Relaxed point defects in ZnSiRb2Te4 (I-42m)

Each is one defect in a periodic cell, named by the atoms that it adds and removes. Nearby atoms may have rearranged, and its site needn't be the most stable one. Unless it was free, the lattice is the bulk crystal's, which may come from another functional.

One Te vacancy (Rb12Si6Te23Zn6, charge +2), relaxed in r2SCAN:
47
Lattice="4.4268 4.4268 10.5223 -4.4268 -4.4268 10.5223 8.8535 -8.8535 0" pbc="T T T"
Te 5.847 -5.794 1.588
Te 3.066 -3.008 1.583
Zn 4.442 -4.413 3.447
Si -0.349 -0.353 4.012
Te 7.446 -7.443 5.294
Te 3.067 -5.79 5.31
Te 5.812 -3.044 5.324
Te 1.396 -1.436 5.297
Si 4.435 -4.42 6.949
Rb 4.344 -8.85 6.997
Rb 0 -4.525 7.001
Rb 8.879 -4.31 7.023
Rb 4.542 0.017 7.017
Zn 0.068 0.062 7.205
Te 5.829 -5.786 8.573
Te 3.072 -3.024 8.574
Te 1.385 -7.471 8.837
Te 7.501 -1.351 8.853
Te -1.342 -1.344 8.931
Te 1.45 1.434 8.999
Zn 12.898 -4.805 10.206
Si 0.025 -8.835 10.484
Rb 4.44 -8.689 10.476
Rb 0.159 -4.418 10.466
Zn 4.438 -4.415 10.467
Rb 8.716 -4.405 10.514
Rb 4.459 -0.143 10.52
Si 0.027 0.023 10.592
Te 7.473 -7.464 12.204
Te 1.381 -1.391 12.208
Te 3.069 -5.79 12.343
Te 5.795 -3.053 12.351
Te 11.96 -5.743 12.476
Rb 4.395 -8.816 14.008
Zn 8.864 -8.841 14.043
Rb 0.036 -4.462 14.014
Si 4.434 -4.425 13.994
Rb 8.796 -4.363 14.017
Rb 4.49 -0.064 14.01
Te 5.817 -5.801 15.626
Te 3.058 -3.038 15.622
Te -1.364 -1.368 15.918
Te 1.403 1.392 15.902
Zn 4.435 -4.418 17.492
Si 0.022 0.023 17.52
Te 7.477 -7.442 19.179
Te 1.398 -1.388 19.18

One Te vacancy (Rb12Si6Te23Zn6), relaxed in r2SCAN:
47
Lattice="4.4268 4.4268 10.5223 -4.4268 -4.4268 10.5223 8.8535 -8.8535 0" pbc="T T T"
Te 5.822 -5.801 1.629
Te 3.065 -3.025 1.625
Zn 4.443 -4.41 3.509
Si 0.377 0.363 3.485
Te 7.505 -7.467 5.214
Te 1.384 -1.37 5.217
Te 3.065 -5.788 5.375
Te 5.812 -3.048 5.382
Rb 4.484 -8.838 7.003
Rb 8.81 -4.48 7.02
Rb 0.016 -4.384 7.006
Si 4.435 -4.421 7.025
Rb 4.375 -0.052 7.012
Zn -0.006 -0.012 7.025
Te 5.798 -5.799 8.683
Te 3.06 -3.052 8.681
Te 1.372 -7.484 8.846
Te 7.48 -1.371 8.896
Te 1.383 1.379 8.935
Te -1.385 -1.386 8.956
Zn 3.937 3.938 10.178
Si 0.017 -8.842 10.513
Rb 4.41 -8.768 10.508
Rb 0.077 -4.451 10.497
Zn 4.426 -4.428 10.552
Rb 8.828 -4.435 10.555
Si 0.001 -0.003 10.557
Rb 4.423 -0.031 10.556
Te 7.457 -7.481 12.186
Te 1.368 -1.41 12.185
Te 3.042 -5.8 12.434
Te 5.811 -3.056 12.422
Te 3.22 3.215 12.495
Rb 4.423 -8.959 14.034
Rb -0.118 -4.422 14.031
Rb 8.919 -4.405 14.042
Zn -0.003 -0.008 14.031
Rb 4.451 0.06 14.033
Si 4.431 -4.426 14.055
Te 5.804 -5.831 15.671
Te 3.031 -3.049 15.668
Te -1.406 -1.405 15.867
Te 1.378 1.375 15.884
Zn 4.404 -4.449 17.518
Si -0.012 -0.015 17.461
Te 7.453 -7.48 19.095
Te 1.367 -1.413 19.097

One Te vacancy (Rb12Si6Te23Zn6, charge -2), relaxed in r2SCAN:
47
Lattice="4.4268 4.4268 10.5223 -4.4268 -4.4268 10.5223 8.8535 -8.8535 0" pbc="T T T"
Si 4.443 -4.416 0.048
Te 5.826 -5.787 1.711
Te 3.073 -3.032 1.71
Si 9.221 -8.473 3.454
Zn 4.446 -4.41 3.57
Te 7.488 -7.458 5.213
Te 1.384 -1.364 5.203
Te 3.054 -5.8 5.434
Te 5.817 -3.038 5.462
Rb 4.498 -8.946 6.992
Zn 8.838 -8.867 7.014
Rb 8.946 -4.51 7.013
Rb -0.089 -4.348 6.992
Rb 4.343 0.078 7.006
Si 4.431 -4.431 7.073
Te 5.815 -5.803 8.72
Te 3.058 -3.04 8.712
Te 7.447 -10.252 8.937
Te 1.382 -7.487 8.895
Te 7.487 -1.371 8.93
Te 1.376 1.371 8.898
Zn 4.069 4.067 10.115
Rb 4.396 -8.846 10.511
Rb 0.012 -4.466 10.499
Rb 8.935 -4.406 10.549
Si -0.003 -0.004 10.528
Zn 4.44 -4.415 10.566
Rb 4.448 0.074 10.551
Te 7.447 -7.46 12.111
Te 1.388 -1.416 12.11
Te 3.056 -5.799 12.437
Te 5.819 -3.046 12.443
Te 3.232 3.23 12.404
Rb 4.401 -8.919 14.024
Rb -0.08 -4.459 14.014
Rb 8.966 -4.486 14.022
Zn -0.057 -0.06 14.039
Rb 4.374 0.099 14.016
Si 4.435 -4.421 14.079
Te -1.596 -1.603 15.486
Te 10.242 -7.462 15.701
Te 5.81 -5.821 15.704
Te 3.04 -3.038 15.704
Si -0.096 -0.109 17.4
Zn 4.415 -4.44 17.565
Te 7.365 -7.325 19.275
Te 1.534 -1.5 19.286

One Te vacancy (Rb12Si6Te23Zn6, charge -1, atomic moments summing to 0.5 μB), relaxed in r2SCAN:
47
Lattice="4.4268 4.4268 10.5223 -4.4268 -4.4268 10.5223 8.8535 -8.8535 0" pbc="T T T"
Te 5.825 -5.791 1.659
Te 3.068 -3.027 1.658
Zn 4.443 -4.41 3.524
Si 0.376 0.378 3.495
Te 7.494 -7.459 5.227
Te 1.387 -1.366 5.225
Te 3.063 -5.798 5.395
Te 5.816 -3.046 5.408
Rb 4.479 -8.89 6.998
Rb 8.854 -4.488 7.022
Rb -0.034 -4.378 6.999
Si 4.433 -4.425 7.038
Zn -0.012 -0.012 7.03
Rb 4.37 -0.008 7.013
Te 5.805 -5.8 8.694
Te 3.059 -3.049 8.693
Te 1.373 -7.485 8.851
Te -1.398 -1.404 8.948
Te 7.482 -1.374 8.907
Te 1.378 1.369 8.928
Zn 3.995 3.992 10.145
Si 0.016 -8.839 10.529
Rb 4.392 -8.804 10.502
Rb 0.042 -4.465 10.491
Si -0.009 -0.01 10.546
Zn 4.43 -4.427 10.557
Rb 8.879 -4.425 10.553
Rb 4.432 0.018 10.553
Te 7.452 -7.475 12.161
Te 1.373 -1.412 12.158
Te 3.043 -5.806 12.43
Te 5.816 -3.054 12.427
Te 3.24 3.238 12.462
Rb 4.44 -8.965 14.032
Rb -0.124 -4.409 14.025
Rb 8.944 -4.446 14.036
Zn -0.022 -0.023 14.04
Rb 4.412 0.082 14.028
Si 4.429 -4.427 14.059
Te 5.808 -5.828 15.678
Te 3.035 -3.04 15.677
Te -1.464 -1.47 15.756
Te 1.402 1.4 15.788
Si -0.021 -0.03 17.444
Zn 4.403 -4.453 17.525
Te 7.4 -7.418 19.165
Te 1.435 -1.469 19.169

One Te vacancy (Rb12Si6Te23Zn6, charge +1, atomic moments summing to 0.5 μB), relaxed in r2SCAN:
47
Lattice="4.4268 4.4268 10.5223 -4.4268 -4.4268 10.5223 8.8535 -8.8535 0" pbc="T T T"
Te 5.833 -5.797 1.588
Te 3.069 -3.019 1.586
Zn 4.446 -4.411 3.462
Si 0.062 0.054 3.721
Te 7.471 -7.446 5.282
Te 3.067 -5.792 5.326
Te 5.813 -3.042 5.338
Te 1.402 -1.397 5.288
Rb 4.388 -8.86 7.005
Rb -0.009 -4.485 7.009
Si 4.434 -4.42 6.967
Rb 8.847 -4.392 7.021
Rb 4.459 -0.012 7.014
Zn 0.029 0.028 7.128
Te 5.808 -5.795 8.606
Te 3.062 -3.045 8.608
Te 1.38 -7.484 8.824
Te 7.49 -1.369 8.857
Te -1.352 -1.355 8.96
Te 1.421 1.415 8.985
Zn 3.951 3.95 10.195
Rb 4.436 -8.701 10.49
Rb 0.145 -4.421 10.48
Zn 4.444 -4.411 10.491
Rb 8.751 -4.42 10.534
Rb 4.44 -0.108 10.536
Si 0.022 0.019 10.597
Te 7.466 -7.472 12.218
Te 1.374 -1.401 12.219
Te 3.064 -5.792 12.369
Te 5.808 -3.046 12.378
Te 3.152 3.151 12.5
Rb 4.385 -8.883 14.029
Rb -0.039 -4.466 14.03
Si 4.433 -4.422 14.008
Rb 8.871 -4.377 14.035
Rb 4.479 0.011 14.028
Zn 0.01 0.008 14.068
Te 5.806 -5.817 15.629
Te 3.044 -3.041 15.629
Te 7.459 -10.244 15.902
Te 1.392 1.385 15.928
Zn 4.415 -4.438 17.485
Si -0.002 -0.005 17.505
Te 7.465 -7.469 19.157
Te 1.375 -1.406 19.154
Si 4.446 -4.415 21

One Te vacancy (Rb12Si6Te23Zn6, charge +2), relaxed in HSE06:
47
Lattice="4.4268 4.4268 10.5223 -4.4268 -4.4268 10.5223 8.8535 -8.8535 0" pbc="T T T"
Te 5.833 -5.791 1.572
Te 3.076 -3.015 1.567
Zn 4.443 -4.412 3.447
Si -0.349 -0.355 4.022
Te 7.448 -7.446 5.286
Te 3.067 -5.78 5.324
Te 5.813 -3.051 5.332
Te 1.398 -1.43 5.29
Rb 4.334 -8.847 6.998
Rb 0.003 -4.536 6.998
Si 4.437 -4.418 6.95
Rb 8.876 -4.293 7.024
Rb 4.558 0.014 7.023
Zn 0.072 0.066 7.211
Te 5.82 -5.79 8.557
Te 3.071 -3.03 8.561
Te 1.388 -7.476 8.843
Te 7.51 -10.19 8.939
Te 7.503 -1.345 8.869
Te 1.442 1.43 9.023
Zn 12.922 -4.782 10.211
Si 0.029 -8.831 10.478
Rb 4.438 -8.668 10.472
Rb 0.184 -4.42 10.469
Zn 4.435 -4.421 10.465
Rb 8.693 -4.4 10.515
Rb 4.457 -0.168 10.516
Si 0.023 0.017 10.595
Te 7.477 -7.473 12.196
Te 1.374 -1.392 12.197
Te 3.062 -5.785 12.357
Te 5.794 -3.062 12.363
Te 11.974 -5.727 12.485
Rb 4.399 -8.787 14.008
Rb 0.063 -4.461 14.008
Si 4.43 -4.428 13.991
Rb 8.771 -4.361 14.012
Rb 4.492 -0.09 14.009
Zn 0.015 0.011 14.051
Te 5.807 -5.803 15.605
Te 3.062 -3.045 15.606
Te 7.485 -10.217 15.935
Te 1.401 1.388 15.923
Zn 4.435 -4.423 17.487
Si 0.02 0.019 17.521
Te 7.48 -7.449 19.159
Te 1.394 -1.385 19.159

One Te vacancy (Rb12Si6Te23Zn6, charge +1, atomic moments summing to 0.5 μB), relaxed in HSE06:
47
Lattice="4.4268 4.4268 10.5223 -4.4268 -4.4268 10.5223 8.8535 -8.8535 0" pbc="T T T"
Te 5.821 -5.795 1.577
Te 3.069 -3.034 1.572
Zn 4.442 -4.414 3.465
Si 0.064 0.056 3.726
Te 7.456 -7.463 5.267
Te 3.063 -5.776 5.349
Te 5.813 -3.053 5.348
Te 1.382 -1.417 5.269
Rb 4.392 -8.846 7.003
Rb 0.008 -4.476 7.001
Si 4.439 -4.418 6.975
Rb 8.854 -4.381 7.024
Rb 4.471 -0.008 7.022
Zn 0.037 0.033 7.121
Te 5.801 -5.805 8.597
Te 3.056 -3.05 8.596
Te 1.386 -7.482 8.838
Te 7.49 -1.355 8.877
Te 7.501 -10.193 8.955
Te 1.418 1.401 9.005
Zn 3.968 3.967 10.204
Si 0.026 -8.836 10.476
Rb 4.433 -8.691 10.485
Rb 0.162 -4.427 10.483
Zn 4.436 -4.417 10.489
Rb 8.738 -4.415 10.538
Rb 4.439 -0.119 10.534
Si 0.016 0.012 10.596
Te 7.473 -7.476 12.205
Te 1.373 -1.392 12.205
Te 3.056 -5.78 12.386
Te 5.811 -3.063 12.384
Te 12.017 -5.687 12.516
Rb 4.389 -8.865 14.029
Rb -0.016 -4.465 14.026
Si 4.434 -4.422 14.007
Rb 8.868 -4.375 14.033
Rb 4.484 0.013 14.032
Zn 0.01 0.006 14.066
Te 5.796 -5.818 15.615
Te 3.04 -3.057 15.616
Te 7.468 -10.23 15.93
Te 1.397 1.378 15.93
Zn 4.419 -4.437 17.488
Si 0.007 0.006 17.508
Te 7.442 -7.491 19.133
Te 1.353 -1.426 19.129

One Te vacancy (Rb12Si6Te23Zn6), relaxed in HSE06:
47
Lattice="4.4268 4.4268 10.5223 -4.4268 -4.4268 10.5223 8.8535 -8.8535 0" pbc="T T T"
Te 5.81 -5.791 1.615
Te 3.072 -3.041 1.615
Zn 4.444 -4.413 3.518
Si 0.38 0.365 3.502
Te 7.487 -7.483 5.195
Te 1.365 -1.388 5.201
Te 3.064 -5.785 5.397
Te 5.811 -3.057 5.404
Rb 4.493 -8.82 7
Rb 8.805 -4.48 7.019
Rb 0.031 -4.37 6.996
Si 4.432 -4.423 7.031
Rb 4.374 -0.052 7.018
Zn -0.004 -0.009 7.016
Te 5.793 -5.805 8.665
Te 3.054 -3.057 8.665
Te 1.385 -7.494 8.862
Te 7.481 -1.366 8.913
Te 7.47 -10.23 8.957
Te 1.38 1.364 8.953
Zn 3.95 3.948 10.191
Si 0.018 -8.839 10.509
Rb 4.409 -8.757 10.506
Rb 0.088 -4.444 10.5
Zn 4.426 -4.429 10.543
Rb 8.823 -4.438 10.553
Si -0.004 -0.005 10.558
Rb 4.418 -0.035 10.551
Te 7.455 -7.489 12.172
Te 1.362 -1.406 12.169
Te 3.047 -5.8 12.432
Te 5.8 -3.066 12.435
Te 12.087 -5.613 12.52
Rb 4.428 -8.958 14.036
Rb -0.114 -4.419 14.03
Rb 8.935 -4.402 14.04
Zn -0.002 -0.007 14.028
Rb 4.456 0.075 14.037
Si 4.423 -4.433 14.051
Te 5.798 -5.82 15.657
Te 3.044 -3.049 15.657
Te 7.457 -10.245 15.887
Te 1.388 1.366 15.89
Zn 4.406 -4.448 17.521
Si -0.006 -0.006 17.462
Te 7.437 -7.5 19.08
Te 1.345 -1.43 19.073

One Te vacancy (Rb12Si6Te23Zn6, charge -1, atomic moments summing to 0.5 μB), relaxed in HSE06:
47
Lattice="4.4268 4.4268 10.5223 -4.4268 -4.4268 10.5223 8.8535 -8.8535 0" pbc="T T T"
Te 5.813 -5.792 1.643
Te 3.069 -3.042 1.645
Zn 4.446 -4.41 3.527
Si 0.383 0.381 3.498
Te 7.479 -7.485 5.202
Te 1.359 -1.386 5.199
Te 3.066 -5.778 5.419
Te 5.808 -3.053 5.429
Rb 4.494 -8.886 6.998
Rb 8.868 -4.491 7.022
Rb -0.028 -4.361 6.992
Zn -0.012 -0.013 7.019
Rb 4.368 0.005 7.018
Si 4.436 -4.423 7.05
Te 5.796 -5.815 8.679
Te 3.047 -3.058 8.678
Te 1.378 -7.493 8.875
Te 7.482 -1.359 8.925
Te 1.369 1.362 8.936
Te 7.457 -10.237 8.962
Zn 4.009 4.007 10.156
Si 0.018 -8.839 10.532
Rb 4.396 -8.804 10.502
Rb 0.047 -4.462 10.495
Zn 4.429 -4.427 10.547
Si -0.003 -0.01 10.549
Rb 4.437 0.027 10.549
Rb 8.891 -4.422 10.551
Te 7.441 -7.498 12.143
Te 1.356 -1.423 12.146
Te 3.05 -5.793 12.438
Te 5.805 -3.063 12.435
Te 12.106 -5.596 12.488
Rb 4.459 -8.969 14.035
Rb -0.124 -4.394 14.027
Rb 8.97 -4.446 14.035
Zn -0.021 -0.023 14.043
Rb 4.409 0.106 14.031
Si 4.43 -4.429 14.059
Te 5.795 -5.827 15.667
Te 3.034 -3.057 15.661
Te 7.384 -10.314 15.763
Te 1.411 1.394 15.795
Si -0.021 -0.027 17.439
Zn 4.405 -4.449 17.53
Te 7.392 -7.429 19.15
Te 1.419 -1.479 19.151

One Te vacancy (Rb12Si6Te23Zn6, charge -2), relaxed in HSE06:
47
Lattice="4.4268 4.4268 10.5223 -4.4268 -4.4268 10.5223 8.8535 -8.8535 0" pbc="T T T"
Te 5.806 -5.793 1.693
Te 3.07 -3.054 1.69
Si 9.222 -8.477 3.462
Zn 4.446 -4.412 3.568
Te 7.47 -7.474 5.185
Te 1.364 -1.385 5.181
Te 3.068 -5.786 5.461
Te 5.82 -3.053 5.473
Rb 4.51 -8.954 6.996
Zn 8.838 -8.864 6.992
Rb 8.968 -4.519 7.009
Rb -0.099 -4.333 6.991
Rb 4.338 0.11 7.008
Si 4.436 -4.421 7.082
Te 5.807 -5.811 8.701
Te 3.046 -3.05 8.703
Te 1.382 -7.484 8.909
Te -1.391 -1.389 8.942
Te 1.366 1.355 8.909
Te 7.487 -1.358 8.957
Zn 4.073 4.07 10.126
Rb 4.398 -8.848 10.513
Rb 0.015 -4.458 10.5
Rb 8.953 -4.401 10.545
Si -0.005 -0.005 10.531
Rb 4.456 0.092 10.545
Si 0.025 -8.838 10.567
Zn 4.443 -4.415 10.558
Te 7.446 -7.467 12.098
Te 1.382 -1.413 12.096
Te 3.061 -5.782 12.443
Te 12.092 -5.611 12.436
Te 5.81 -3.054 12.455
Rb 4.413 -8.932 14.024
Rb 8.996 -4.493 14.024
Rb -0.086 -4.443 14.014
Zn -0.06 -0.062 14.043
Rb 4.357 0.134 14.024
Si 4.434 -4.422 14.079
Te -1.608 -1.613 15.476
Te 5.8 -5.812 15.692
Te 3.044 -3.053 15.689
Te 1.398 1.381 15.712
Si -0.1 -0.112 17.401
Zn 4.413 -4.44 17.569
Te 7.369 -7.323 19.273
Te 1.529 -1.51 19.282
